Relaxed crystal structures

HgPb5 (P-62m), relaxed in r2SCAN:
{"group": "P-62m", "cell": {"a": 5.984, "c": 5.823}, "sites": [["Hg", "1a", 0, 0, 0], ["Pb", "2c", "1/3", "2/3", 0], ["Pb", "3g", 0.3344, 0, 0.5]]}

Zr5Ti (P-62m), relaxed in r2SCAN:
{"group": "P-62m", "cell": {"a": 5.546, "c": 5.055}, "sites": [["Ti", "1a", 0, 0, 0], ["Zr", "2c", "1/3", "2/3", 0], ["Zr", "3g", 0.3184, 0, 0.5]]}

Zr5Nb (P-62m), relaxed in r2SCAN:
{"group": "P-62m", "cell": {"a": 5.524, "c": 5.114}, "sites": [["Nb", "1a", 0, 0, 0], ["Zr", "2c", "1/3", "2/3", 0], ["Zr", "3g", 0.3192, 0, 0.5]]}

Zr5Sn (P-62m), relaxed in r2SCAN:
{"group": "P-62m", "cell": {"a": 5.562, "c": 5.134}, "sites": [["Sn", "1a", 0, 0, 0], ["Zr", "2c", "1/3", "2/3", 0], ["Zr", "3g", 0.319, 0, 0.5]]}

Zr5Cd (P-62m), relaxed in r2SCAN:
{"group": "P-62m", "cell": {"a": 5.52, "c": 5.193}, "sites": [["Cd", "1a", 0, 0, 0], ["Zr", "2c", "1/3", "2/3", 0], ["Zr", "3g", 0.3225, 0, 0.5]]}

Mg5Zr (P-62m), relaxed in r2SCAN:
{"group": "P-62m", "cell": {"a": 5.554, "c": 5.042}, "sites": [["Zr", "1a", 0, 0, 0], ["Mg", "2c", "1/3", "2/3", 0], ["Mg", "3g", 0.3415, 0, 0.5]]}

LuHf5 (P-62m), relaxed in r2SCAN:
{"group": "P-62m", "cell": {"a": 5.614, "c": 5.079}, "sites": [["Lu", "1a", 0, 0, 0], ["Hf", "2c", "1/3", "2/3", 0], ["Hf", "3g", 0.3455, 0, 0.5]]}

HfZr2 (P-62m), relaxed in r2SCAN:
{"group": "P-62m", "cell": {"a": 5.593, "c": 5.12}, "sites": [["Zr", "1a", 0, 0, 0], ["Hf", "2c", "1/3", "2/3", 0], ["Zr", "3g", 0.3367, 0, 0.5]]}

LuHf3Ti2 (P-62m), relaxed in r2SCAN:
{"group": "P-62m", "cell": {"a": 5.493, "c": 4.933}, "sites": [["Lu", "1a", 0, 0, 0], ["Ti", "2c", "1/3", "2/3", 0], ["Hf", "3g", 0.3553, 0, 0.5]]}

Hf2Zr (P-62m), relaxed in r2SCAN:
{"group": "P-62m", "cell": {"a": 5.566, "c": 5.085}, "sites": [["Hf", "1a", 0, 0, 0], ["Zr", "2c", "1/3", "2/3", 0], ["Hf", "3g", 0.3302, 0, 0.5]]}

Hf5Pb (P-62m), relaxed in r2SCAN:
{"group": "P-62m", "cell": {"a": 5.512, "c": 5.108}, "sites": [["Pb", "1a", 0, 0, 0], ["Hf", "2c", "1/3", "2/3", 0], ["Hf", "3g", 0.3269, 0, 0.5]]}

Hf5Bi (P-62m), relaxed in r2SCAN:
{"group": "P-62m", "cell": {"a": 5.508, "c": 5.148}, "sites": [["Bi", "1a", 0, 0, 0], ["Hf", "2c", "1/3", "2/3", 0], ["Hf", "3g", 0.324, 0, 0.5]]}

Hf5Tl (P-62m), relaxed in r2SCAN:
{"group": "P-62m", "cell": {"a": 5.485, "c": 5.109}, "sites": [["Tl", "1a", 0, 0, 0], ["Hf", "2c", "1/3", "2/3", 0], ["Hf", "3g", 0.3283, 0, 0.5]]}

Zr2Ti (P-62m), relaxed in r2SCAN:
{"group": "P-62m", "cell": {"a": 5.463, "c": 4.981}, "sites": [["Zr", "1a", 0, 0, 0], ["Ti", "2c", "1/3", "2/3", 0], ["Zr", "3g", 0.3485, 0, 0.5]]}

Zr5Pb (P-62m), relaxed in r2SCAN:
{"group": "P-62m", "cell": {"a": 5.583, "c": 5.184}, "sites": [["Pb", "1a", 0, 0, 0], ["Zr", "2c", "1/3", "2/3", 0], ["Zr", "3g", 0.3217, 0, 0.5]]}
